Relaxed structures from a DFT study of F at the Σ5 (001) twist grain boundary in fcc Rh

They can include metastable forms and reference structures, such as a clean host or a free molecule. Learned potentials proposed many of the starting structures, and made any amorphous part.

A periodic cell (FRh149), relaxed in r2SCAN with the first 20 atoms held:
150
Lattice="6.0093 6.0093 0 -6.0093 6.0093 0 -1.7949 2.9904 29.013" pbc="T T T"
Rh 1.199 3.612 0.053
Rh 1.199 9.621 0.053
Rh -1.803 6.61 1.849
Rh 4.206 6.611 1.849
Rh 0.623 1.818 2.097
Rh -0.586 4.186 2.097
Rh -4.228 5.393 2.096
Rh 1.781 5.392 2.096
Rh 0.623 7.827 2.097
Rh -3.02 9.035 2.098
Rh 2.989 9.035 2.098
Rh -0.586 10.195 2.097
Rh -1.814 4.178 28.816
Rh -4.18 5.386 28.814
Rh -3.021 7.82 28.818
Rh 2.988 7.82 28.818
Rh -5.389 9.029 28.817
Rh 0.62 9.029 28.817
Rh -1.814 10.187 28.816
Rh -4.18 11.394 28.814
Rh -1.209 2.396 3.916
Rh -2.404 4.826 3.917
Rh 3.607 4.826 3.917
Rh -0.016 6.017 3.917
Rh -3.597 7.212 3.917
Rh 2.412 7.21 3.917
Rh -1.209 8.405 3.916
Rh -0.014 12.026 3.918
Rh 1.2 3.611 3.956
Rh 1.199 9.62 3.956
Rh 0.594 1.804 5.83
Rh -0.614 4.218 5.829
Rh -4.21 5.424 5.835
Rh 1.799 5.427 5.834
Rh -1.809 6.621 5.831
Rh 4.203 6.618 5.831
Rh 0.592 7.815 5.832
Rh -3.004 9.022 5.831
Rh 3.006 9.021 5.83
Rh -0.614 10.227 5.833
Rh -1.204 2.419 7.729
Rh 1.186 3.62 7.734
Rh -2.415 4.819 7.727
Rh -0.008 6.023 7.732
Rh -3.609 7.23 7.737
Rh 2.402 7.231 7.733
Rh -1.209 8.427 7.737
Rh 1.192 9.625 7.737
Rh -2.422 10.827 7.729
Rh -0.009 12.033 7.732
Rh -0.608 4.234 9.639
Rh -4.216 5.428 9.632
Rh 1.785 5.424 9.636
Rh -1.819 6.616 9.634
Rh 4.196 6.627 9.629
Rh -5.415 7.836 9.64
Rh 0.596 7.827 9.634
Rh -3.026 9.037 9.636
Rh 2.992 9.037 9.637
Rh -0.609 10.245 9.631
Rh -1.207 2.455 11.527
Rh -3.629 7.223 11.544
Rh 2.386 7.218 11.526
Rh -1.218 8.434 11.506
Rh 1.191 9.647 11.536
Rh -2.417 10.841 11.53
Rh 0.006 12.038 11.536
Rh 1.185 3.649 11.579
Rh -2.419 4.83 11.558
Rh -0.011 6.023 11.561
Rh 4.24 6.661 13.347
Rh -1.812 6.658 13.361
Rh -5.434 7.854 13.374
Rh 0.56 7.853 13.373
Rh -2.997 9.025 13.372
Rh 2.967 8.992 13.358
Rh -0.635 10.225 13.366
Rh -0.768 4.184 13.494
Rh 1.913 5.515 13.516
Rh -4.231 5.422 13.598
F 0.5 4.776 15.024
Rh -1.197 2.323 15.447
Rh -1.198 8.387 15.422
Rh -2.394 5.919 15.629
Rh -2.402 11.951 15.648
Rh -4.766 7.164 15.652
Rh 1.247 7.197 15.658
Rh -3.592 9.583 15.703
Rh 2.405 9.593 15.674
Rh 0.038 10.804 15.665
Rh -1.75 4.168 17.442
Rh -4.179 5.377 17.513
Rh 1.801 5.373 17.505
Rh -0.577 6.568 17.454
Rh -2.962 7.764 17.465
Rh 3.043 7.783 17.475
Rh -5.413 8.983 17.465
Rh 0.604 8.975 17.479
Rh -1.781 10.169 17.483
Rh -0.583 12.605 17.478
Rh -1.181 2.379 19.382
Rh 0.007 4.775 19.365
Rh -2.369 5.982 19.373
Rh -4.787 7.181 19.39
Rh 1.215 7.181 19.378
Rh -1.184 8.38 19.383
Rh -3.593 9.574 19.375
Rh 2.428 9.578 19.378
Rh 0.009 10.783 19.384
Rh -2.381 11.994 19.379
Rh -1.793 4.181 21.28
Rh -4.192 5.393 21.275
Rh 1.818 5.38 21.281
Rh -0.579 6.584 21.285
Rh -2.989 7.78 21.283
Rh 3.018 7.78 21.28
Rh -5.396 8.993 21.279
Rh 0.627 8.995 21.274
Rh -1.789 10.178 21.271
Rh -0.593 12.591 21.278
Rh 0.018 4.785 23.182
Rh -2.391 5.983 23.182
Rh -4.798 7.196 23.184
Rh 1.216 7.196 23.181
Rh -7.207 8.389 23.179
Rh -1.192 8.391 23.18
Rh -3.592 9.591 23.178
Rh 2.416 9.595 23.18
Rh 0.018 10.796 23.18
Rh -2.391 11.988 23.183
Rh -1.785 4.192 25.08
Rh -4.2 5.399 25.081
Rh -0.59 6.594 25.078
Rh -2.992 7.788 25.084
Rh 3.016 7.787 25.085
Rh -5.408 8.994 25.082
Rh 0.604 8.995 25.082
Rh -1.783 10.2 25.082
Rh -4.198 11.407 25.08
Rh -0.593 12.602 25.079
Rh 0.003 4.808 26.996
Rh -2.383 6.001 26.996
Rh -4.812 7.195 26.995
Rh 1.195 7.195 26.998
Rh -7.2 8.388 26.999
Rh -1.191 8.387 26.996
Rh -3.598 9.603 26.959
Rh 2.411 9.603 26.958
Rh 0.004 10.818 26.998
Rh -2.384 12.011 26.995

A periodic cell (FRh149), relaxed in r2SCAN with the first 20 atoms held:
150
Lattice="6.0093 6.0093 0 -6.0093 6.0093 0 -1.7949 2.9904 29.013" pbc="T T T"
Rh 1.199 3.612 0.053
Rh 1.199 9.621 0.053
Rh -1.803 6.61 1.849
Rh 4.206 6.611 1.849
Rh 0.623 1.818 2.097
Rh -0.586 4.186 2.097
Rh -4.228 5.393 2.096
Rh 1.781 5.392 2.096
Rh 0.623 7.827 2.097
Rh -3.02 9.035 2.098
Rh 2.989 9.035 2.098
Rh -0.586 10.195 2.097
Rh -1.814 4.178 28.816
Rh -4.18 5.386 28.814
Rh -3.021 7.82 28.818
Rh 2.988 7.82 28.818
Rh -5.389 9.029 28.817
Rh 0.62 9.029 28.817
Rh -1.814 10.187 28.816
Rh -4.18 11.394 28.814
Rh -1.212 2.395 3.916
Rh -2.405 4.825 3.918
Rh 3.607 4.823 3.918
Rh -0.017 6.014 3.919
Rh -3.598 7.21 3.918
Rh 2.409 7.207 3.918
Rh -1.209 8.402 3.916
Rh -0.016 12.027 3.919
Rh 1.199 3.608 3.952
Rh 1.199 9.619 3.953
Rh 0.591 1.803 5.832
Rh -0.621 4.213 5.829
Rh -4.213 5.425 5.833
Rh 1.796 5.419 5.835
Rh -1.81 6.615 5.833
Rh 4.198 6.615 5.831
Rh 0.592 7.808 5.828
Rh -3.002 9.017 5.83
Rh 3.001 9.019 5.831
Rh -0.615 10.223 5.83
Rh -1.211 2.412 7.729
Rh 1.184 3.612 7.733
Rh -2.434 4.814 7.739
Rh -0.015 6.004 7.737
Rh -3.61 7.237 7.737
Rh 2.397 7.223 7.732
Rh -1.197 8.42 7.734
Rh 1.185 9.624 7.732
Rh -2.422 10.82 7.73
Rh -0.012 12.027 7.731
Rh -0.612 4.221 9.635
Rh -4.224 5.419 9.631
Rh 1.792 5.423 9.632
Rh -1.823 6.615 9.623
Rh 4.188 6.611 9.643
Rh -5.423 7.818 9.637
Rh 0.586 7.826 9.625
Rh -3.028 9.031 9.634
Rh 2.979 9.019 9.639
Rh -0.615 10.244 9.641
Rh -1.222 2.393 11.507
Rh 1.188 3.637 11.538
Rh -2.433 4.825 11.528
Rh -0.001 6.022 11.533
Rh -3.63 7.207 11.533
Rh 2.389 7.197 11.547
Rh -1.219 8.432 11.498
Rh 1.168 9.651 11.548
Rh -2.427 10.864 11.569
Rh -0.028 12.039 11.557
Rh -1.803 6.642 13.349
Rh -3.008 9.011 13.338
Rh 2.988 9.021 13.309
Rh -0.652 4.201 13.362
Rh 0.569 7.849 13.358
Rh -5.404 7.853 13.355
Rh -0.674 10.219 13.379
Rh -4.216 5.403 13.591
Rh 1.734 5.405 13.564
F 4.188 7.098 13.996
Rh -1.179 8.377 15.412
Rh -1.087 2.505 15.493
Rh -2.421 11.837 15.518
Rh -2.386 5.964 15.647
Rh -4.76 7.158 15.638
Rh 1.252 7.172 15.635
Rh 2.421 9.611 15.639
Rh 0.057 4.829 15.667
Rh -3.622 9.565 15.653
Rh 0.056 10.797 15.651
Rh 3.055 7.783 17.434
Rh -0.581 12.597 17.449
Rh -1.772 4.179 17.482
Rh -4.177 5.382 17.506
Rh 1.861 5.393 17.485
Rh -0.575 6.605 17.475
Rh -2.964 7.789 17.477
Rh -5.391 8.983 17.487
Rh 0.623 8.977 17.468
Rh -1.773 10.184 17.452
Rh -1.179 2.373 19.378
Rh 0.024 4.785 19.379
Rh -2.366 5.991 19.382
Rh -4.785 7.193 19.381
Rh 1.233 7.193 19.375
Rh -1.174 8.392 19.383
Rh -3.575 9.59 19.376
Rh 2.434 9.581 19.377
Rh 0.013 10.79 19.374
Rh -2.368 12.001 19.374
Rh -1.784 4.184 21.28
Rh -4.184 5.384 21.273
Rh 1.827 5.389 21.281
Rh -0.572 6.59 21.283
Rh -2.986 7.79 21.276
Rh 3.028 7.785 21.28
Rh -5.387 9 21.277
Rh 0.622 8.998 21.275
Rh -1.783 10.199 21.283
Rh -0.572 12.6 21.283
Rh 0.023 4.792 23.182
Rh -2.386 5.987 23.18
Rh -4.789 7.199 23.181
Rh 1.219 7.201 23.183
Rh -7.197 8.395 23.178
Rh -1.191 8.396 23.177
Rh -3.588 9.597 23.179
Rh 2.422 9.596 23.179
Rh 0.025 10.799 23.182
Rh -2.385 11.997 23.184
Rh -1.78 4.194 25.082
Rh -4.195 5.402 25.081
Rh -0.589 6.597 25.079
Rh -2.989 7.79 25.079
Rh 3.021 7.791 25.081
Rh -5.403 8.998 25.082
Rh 0.608 8.998 25.082
Rh -1.78 10.203 25.081
Rh -4.195 11.412 25.081
Rh -0.588 12.606 25.08
Rh 0.006 4.81 26.997
Rh -2.382 6.003 26.997
Rh -4.811 7.196 26.996
Rh 1.198 7.197 26.996
Rh -7.199 8.389 26.998
Rh -1.189 8.389 26.998
Rh -3.596 9.604 26.958
Rh 2.413 9.605 26.958
Rh 0.006 10.819 26.997
Rh -2.382 12.013 26.996

A periodic cell (FRh149), relaxed in r2SCAN with the first 20 atoms held:
150
Lattice="6.0093 6.0093 0 -6.0093 6.0093 0 -1.7949 2.9904 29.013" pbc="T T T"
Rh 1.199 3.612 0.053
Rh 1.199 9.621 0.053
Rh -1.803 6.61 1.849
Rh 4.206 6.611 1.849
Rh 0.623 1.818 2.097
Rh -0.586 4.186 2.097
Rh -4.228 5.393 2.096
Rh 1.781 5.392 2.096
Rh 0.623 7.827 2.097
Rh -3.02 9.035 2.098
Rh 2.989 9.035 2.098
Rh -0.586 10.195 2.097
Rh -1.814 4.178 28.816
Rh -4.18 5.386 28.814
Rh -3.021 7.82 28.818
Rh 2.988 7.82 28.818
Rh -5.389 9.029 28.817
Rh 0.62 9.029 28.817
Rh -1.814 10.187 28.816
Rh -4.18 11.394 28.814
Rh -1.21 2.388 3.916
Rh -2.404 4.817 3.919
Rh 3.604 4.818 3.917
Rh -0.017 6.01 3.916
Rh -3.599 7.203 3.918
Rh 2.41 7.204 3.918
Rh -1.21 8.397 3.915
Rh -0.018 12.019 3.917
Rh 1.198 3.604 3.956
Rh 1.199 9.614 3.955
Rh 0.59 1.789 5.83
Rh -0.618 4.201 5.831
Rh -4.212 5.41 5.836
Rh 1.795 5.41 5.835
Rh -1.81 6.604 5.831
Rh 4.197 6.603 5.832
Rh 0.591 7.8 5.83
Rh -3.006 9.006 5.829
Rh 3.004 9.006 5.832
Rh -0.616 10.213 5.829
Rh -1.208 2.391 7.737
Rh 1.183 3.598 7.735
Rh -2.419 4.798 7.734
Rh -0.012 6.001 7.733
Rh -3.615 7.212 7.729
Rh 2.396 7.207 7.73
Rh -1.209 8.405 7.729
Rh 1.182 9.607 7.735
Rh -2.423 10.802 7.73
Rh -0.013 12.009 7.736
Rh -0.614 4.202 9.634
Rh -4.224 5.401 9.632
Rh 1.79 5.393 9.636
Rh -1.823 6.598 9.632
Rh 4.186 6.59 9.631
Rh -5.412 7.798 9.64
Rh 0.587 7.802 9.635
Rh -3.03 9.009 9.639
Rh 2.978 9.007 9.631
Rh -0.623 10.21 9.64
Rh -1.222 2.39 11.506
Rh -2.432 4.798 11.534
Rh -0.007 5.994 11.526
Rh 2.383 7.195 11.529
Rh -1.253 8.41 11.528
Rh 1.187 9.622 11.538
Rh -0.01 11.997 11.544
Rh 1.193 3.596 11.564
Rh -3.625 7.192 11.557
Rh -2.442 10.801 11.577
Rh 0.554 7.848 13.348
Rh -0.637 4.167 13.371
Rh -1.78 6.573 13.36
Rh 4.198 6.619 13.373
Rh -5.454 7.806 13.362
Rh 3 8.982 13.365
Rh -0.641 10.192 13.373
Rh 1.702 5.52 13.515
Rh -2.976 8.848 13.492
Rh -4.218 5.384 13.6
F -3.593 10.102 15.023
Rh -1.183 2.393 15.42
Rh -1.124 8.404 15.446
Rh -4.725 7.209 15.631
Rh 1.264 7.197 15.648
Rh 0.005 4.84 15.66
Rh -2.39 5.998 15.673
Rh 2.41 9.639 15.664
Rh 0.042 10.847 15.655
Rh -2.377 12.018 15.701
Rh -2.97 7.854 17.441
Rh -1.771 4.196 17.479
Rh -4.181 5.421 17.513
Rh 1.83 5.392 17.506
Rh -0.578 6.636 17.474
Rh 3.046 7.823 17.482
Rh -5.372 9.027 17.455
Rh 0.61 9.018 17.478
Rh -1.779 10.195 17.463
Rh -0.558 12.65 17.466
Rh -1.175 2.408 19.383
Rh 0.023 4.809 19.377
Rh -2.371 6.022 19.379
Rh -4.785 7.232 19.375
Rh 1.221 7.219 19.38
Rh -1.182 8.419 19.383
Rh -3.579 9.609 19.366
Rh 2.433 9.613 19.385
Rh 0.023 10.824 19.387
Rh -2.368 12.018 19.374
Rh -1.788 4.221 21.274
Rh -4.197 5.412 21.276
Rh 1.828 5.411 21.281
Rh -0.574 6.611 21.285
Rh -2.984 7.809 21.281
Rh 3.037 7.811 21.271
Rh -5.388 9.022 21.28
Rh 0.625 9.009 21.274
Rh -1.786 10.216 21.278
Rh -0.575 12.623 21.286
Rh 0.022 4.809 23.181
Rh -2.389 6.003 23.183
Rh -4.792 7.217 23.183
Rh 1.222 7.217 23.183
Rh -7.199 8.416 23.18
Rh -1.189 8.411 23.179
Rh -3.588 9.615 23.179
Rh 2.42 9.614 23.176
Rh 0.022 10.815 23.184
Rh -2.384 12.015 23.182
Rh -1.782 4.207 25.082
Rh -4.196 5.413 25.082
Rh -0.588 6.608 25.084
Rh -2.991 7.802 25.078
Rh 3.02 7.804 25.08
Rh -5.404 9.011 25.08
Rh 0.606 9.009 25.081
Rh -1.781 10.214 25.082
Rh -4.194 11.424 25.081
Rh -0.589 12.618 25.083
Rh 0.005 4.816 26.998
Rh -2.383 6.009 26.995
Rh -4.811 7.203 26.997
Rh 1.198 7.203 26.995
Rh -7.199 8.395 26.997
Rh -1.19 8.395 26.997
Rh -3.597 9.61 26.958
Rh 2.412 9.61 26.959
Rh 0.005 10.826 26.997
Rh -2.382 12.018 26.997

A periodic cell (FRh149), relaxed in r2SCAN with the first 20 atoms held:
150
Lattice="6.0093 6.0093 0 -6.0093 6.0093 0 -1.7949 2.9904 29.013" pbc="T T T"
Rh 1.199 3.612 0.053
Rh 1.199 9.621 0.053
Rh -1.803 6.61 1.849
Rh 4.206 6.611 1.849
Rh 0.623 1.818 2.097
Rh -0.586 4.186 2.097
Rh -4.228 5.393 2.096
Rh 1.781 5.392 2.096
Rh 0.623 7.827 2.097
Rh -3.02 9.035 2.098
Rh 2.989 9.035 2.098
Rh -0.586 10.195 2.097
Rh -1.814 4.178 28.816
Rh -4.18 5.386 28.814
Rh -3.021 7.82 28.818
Rh 2.988 7.82 28.818
Rh -5.389 9.029 28.817
Rh 0.62 9.029 28.817
Rh -1.814 10.187 28.816
Rh -4.18 11.394 28.814
Rh -1.203 2.387 3.915
Rh -2.398 4.817 3.918
Rh 3.612 4.816 3.917
Rh -0.01 6.008 3.918
Rh -3.591 7.203 3.918
Rh 2.418 7.201 3.917
Rh -1.203 8.397 3.916
Rh -0.008 12.017 3.918
Rh 1.205 3.603 3.955
Rh 1.205 9.61 3.955
Rh 0.606 1.787 5.831
Rh -0.604 4.201 5.831
Rh -4.198 5.409 5.836
Rh 1.812 5.406 5.835
Rh -1.797 6.602 5.834
Rh 4.212 6.601 5.83
Rh 0.606 7.796 5.831
Rh -2.99 9.003 5.831
Rh 3.017 9.004 5.829
Rh -0.602 10.208 5.831
Rh -1.187 2.39 7.729
Rh 1.204 3.595 7.736
Rh -2.4 4.789 7.732
Rh 0.012 5.996 7.73
Rh -3.595 7.209 7.734
Rh 2.42 7.205 7.732
Rh -1.182 8.401 7.737
Rh 1.206 9.603 7.74
Rh -2.402 10.799 7.732
Rh 0.005 12.003 7.728
Rh -0.591 4.192 9.635
Rh -4.198 5.394 9.632
Rh 1.819 5.398 9.637
Rh -1.795 6.584 9.626
Rh 4.213 6.587 9.633
Rh -5.396 7.793 9.637
Rh 0.622 7.793 9.636
Rh -2.999 9.003 9.634
Rh 3.011 8.994 9.64
Rh -0.586 10.213 9.64
Rh -1.2 2.355 11.528
Rh 1.22 3.6 11.528
Rh -2.407 4.794 11.536
Rh 0.016 5.991 11.531
Rh -3.595 7.181 11.534
Rh -1.189 8.395 11.506
Rh 1.227 9.605 11.546
Rh 2.421 7.171 11.576
Rh -2.391 10.81 11.561
Rh 0.018 12.002 11.558
Rh -0.635 4.161 13.348
Rh -1.772 6.607 13.366
Rh -5.371 7.838 13.362
Rh 0.595 7.807 13.374
Rh -2.962 8.98 13.37
Rh 3.031 8.977 13.371
Rh -0.593 10.173 13.36
Rh 1.692 5.306 13.517
Rh 4.37 6.638 13.488
Rh -4.18 5.396 13.6
F 3.118 6.027 15.025
Rh -1.195 2.466 15.447
Rh -1.194 8.42 15.419
Rh 0.003 10.883 15.634
Rh 0.011 4.853 15.652
Rh -2.429 6 15.663
Rh -4.799 7.21 15.671
Rh 1.197 7.221 15.699
Rh -3.642 9.607 15.66
Rh 2.372 9.64 15.655
Rh -0.643 12.637 17.442
Rh -1.811 4.2 17.479
Rh -4.222 5.418 17.513
Rh 1.815 5.423 17.506
Rh -0.613 6.636 17.483
Rh -2.996 7.83 17.478
Rh 3.019 7.823 17.465
Rh -5.436 9.021 17.476
Rh 0.569 9.041 17.468
Rh -1.817 10.238 17.454
Rh -1.21 2.408 19.382
Rh -0.013 4.813 19.379
Rh -2.404 6.025 19.385
Rh -4.82 7.227 19.38
Rh 1.201 7.231 19.377
Rh -1.207 8.425 19.384
Rh -3.608 9.624 19.377
Rh 2.394 9.624 19.39
Rh -0.025 10.825 19.373
Rh -2.4 12.032 19.366
Rh -1.799 4.217 21.274
Rh -4.211 5.406 21.276
Rh 1.798 5.419 21.281
Rh -0.604 6.63 21.276
Rh -3.021 7.812 21.275
Rh 3.002 7.813 21.28
Rh -5.413 9.027 21.28
Rh 0.595 9.026 21.283
Rh -1.814 10.224 21.28
Rh -0.6 12.626 21.285
Rh 0.003 4.814 23.183
Rh -2.406 6.006 23.181
Rh -4.81 7.218 23.183
Rh 1.197 7.223 23.182
Rh -7.217 8.418 23.179
Rh -1.214 8.417 23.18
Rh -3.61 9.618 23.179
Rh 2.403 9.617 23.182
Rh 0.003 10.819 23.182
Rh -2.406 12.018 23.182
Rh -1.794 4.209 25.081
Rh -4.208 5.416 25.082
Rh -0.604 6.611 25.079
Rh -3.004 7.804 25.08
Rh 3.007 7.806 25.08
Rh -5.417 9.013 25.087
Rh 0.592 9.012 25.085
Rh -1.797 10.217 25.08
Rh -4.21 11.428 25.081
Rh -0.602 12.619 25.078
Rh -0.001 4.817 26.996
Rh -2.389 6.01 26.997
Rh -4.819 7.204 26.996
Rh 1.19 7.203 26.998
Rh -7.207 8.396 26.998
Rh -1.196 8.397 26.996
Rh -3.603 9.611 26.959
Rh 2.406 9.611 26.957
Rh -0.002 10.827 26.997
Rh -2.39 12.019 26.996

A periodic cell (FRh149), relaxed in r2SCAN with the first 20 atoms held:
150
Lattice="6.0093 6.0093 0 -6.0093 6.0093 0 -1.7949 2.9904 29.013" pbc="T T T"
Rh 1.199 3.612 0.053
Rh 1.199 9.621 0.053
Rh -1.803 6.61 1.849
Rh 4.206 6.611 1.849
Rh 0.623 1.818 2.097
Rh -0.586 4.186 2.097
Rh -4.228 5.393 2.096
Rh 1.781 5.392 2.096
Rh 0.623 7.827 2.097
Rh -3.02 9.035 2.098
Rh 2.989 9.035 2.098
Rh -0.586 10.195 2.097
Rh -1.814 4.178 28.816
Rh -4.18 5.386 28.814
Rh -3.021 7.82 28.818
Rh 2.988 7.82 28.818
Rh -5.389 9.029 28.817
Rh 0.62 9.029 28.817
Rh -1.814 10.187 28.816
Rh -4.18 11.394 28.814
Rh -1.204 2.395 3.916
Rh -2.397 4.825 3.918
Rh 3.61 4.827 3.917
Rh -0.011 6.018 3.913
Rh -3.59 7.21 3.918
Rh 2.416 7.211 3.919
Rh -1.203 8.408 3.917
Rh -0.009 12.025 3.915
Rh 1.205 3.609 3.957
Rh 1.207 9.62 3.956
Rh 0.605 1.803 5.831
Rh -0.604 4.215 5.83
Rh -4.194 5.425 5.834
Rh 1.809 5.426 5.835
Rh -1.795 6.618 5.832
Rh 4.21 6.618 5.829
Rh 0.605 7.817 5.83
Rh -2.991 9.021 5.831
Rh 3.017 9.02 5.832
Rh -0.602 10.229 5.832
Rh -1.188 2.406 7.735
Rh 1.204 3.619 7.734
Rh -2.39 4.814 7.736
Rh 0.007 6.023 7.73
Rh -3.591 7.231 7.732
Rh 2.405 7.234 7.737
Rh -1.187 8.429 7.729
Rh 1.207 9.64 7.743
Rh -2.404 10.825 7.731
Rh 0.008 12.031 7.728
Rh -0.585 4.231 9.635
Rh -4.197 5.428 9.632
Rh 1.816 5.421 9.633
Rh -1.797 6.627 9.632
Rh 4.219 6.627 9.621
Rh -5.381 7.827 9.64
Rh 0.616 7.823 9.635
Rh -3.004 9.034 9.648
Rh 3.008 9.036 9.629
Rh -0.597 10.244 9.64
Rh -1.184 2.421 11.499
Rh -2.405 4.834 11.532
Rh 0.031 6.027 11.537
Rh 2.415 7.212 11.534
Rh -1.213 8.434 11.507
Rh 1.218 9.649 11.532
Rh -2.415 10.834 11.549
Rh 0.035 12.056 11.546
Rh 1.249 3.632 11.571
Rh -3.587 7.239 11.556
Rh -0.605 4.215 13.339
Rh 3.037 9.014 13.348
Rh -0.594 10.235 13.313
Rh -1.765 6.609 13.354
Rh 4.241 6.645 13.359
Rh -5.405 7.89 13.382
Rh 0.595 7.867 13.364
Rh -4.211 5.421 13.589
Rh 1.8 5.477 13.566
F -2.518 9.019 13.985
Rh -1.225 2.38 15.411
Rh -1.091 8.3 15.494
Rh -3.772 9.631 15.517
Rh -2.444 5.96 15.642
Rh -4.813 7.153 15.649
Rh 2.37 9.598 15.646
Rh 0.009 10.798 15.643
Rh -2.426 11.966 15.64
Rh -0.038 4.82 15.654
Rh 1.239 7.151 15.663
Rh -3.014 7.791 17.45
Rh -1.818 10.162 17.434
Rh -1.814 4.163 17.476
Rh 1.8 5.345 17.482
Rh -4.22 5.378 17.506
Rh -0.617 6.592 17.483
Rh 3.012 7.786 17.475
Rh -5.423 8.982 17.455
Rh 0.586 8.98 17.483
Rh -0.623 12.598 17.466
Rh -1.209 2.375 19.383
Rh -0.013 4.776 19.377
Rh -2.406 5.985 19.379
Rh -4.821 7.195 19.375
Rh 1.193 7.184 19.38
Rh -1.216 8.388 19.379
Rh -3.61 9.577 19.375
Rh 2.397 9.575 19.382
Rh -0.022 10.785 19.377
Rh -2.409 11.986 19.372
Rh -1.811 4.186 21.277
Rh -4.218 5.385 21.273
Rh 1.796 5.383 21.281
Rh -0.601 6.586 21.282
Rh -3.011 7.781 21.278
Rh 2.997 7.78 21.278
Rh -5.413 8.992 21.282
Rh 0.59 8.993 21.281
Rh -1.816 10.192 21.28
Rh -0.604 12.595 21.278
Rh 0.001 4.788 23.182
Rh -2.408 5.983 23.182
Rh -4.813 7.196 23.182
Rh 1.198 7.197 23.182
Rh -7.222 8.393 23.177
Rh -1.213 8.391 23.179
Rh -3.609 9.594 23.181
Rh 2.4 9.595 23.177
Rh 0.001 10.795 23.181
Rh -2.406 11.993 23.183
Rh -1.796 4.192 25.081
Rh -4.211 5.4 25.081
Rh -0.603 6.595 25.08
Rh -3.005 7.789 25.081
Rh 3.006 7.789 25.08
Rh -5.419 8.995 25.082
Rh 0.592 8.995 25.082
Rh -1.796 10.2 25.082
Rh -4.211 11.41 25.081
Rh -0.603 12.603 25.08
Rh -0.002 4.809 26.997
Rh -2.39 6.002 26.995
Rh -4.82 7.195 26.997
Rh 1.19 7.195 26.996
Rh -7.207 8.389 26.998
Rh -1.197 8.388 26.998
Rh -3.604 9.603 26.958
Rh 2.405 9.603 26.959
Rh -0.001 10.818 26.997
Rh -2.39 12.011 26.996
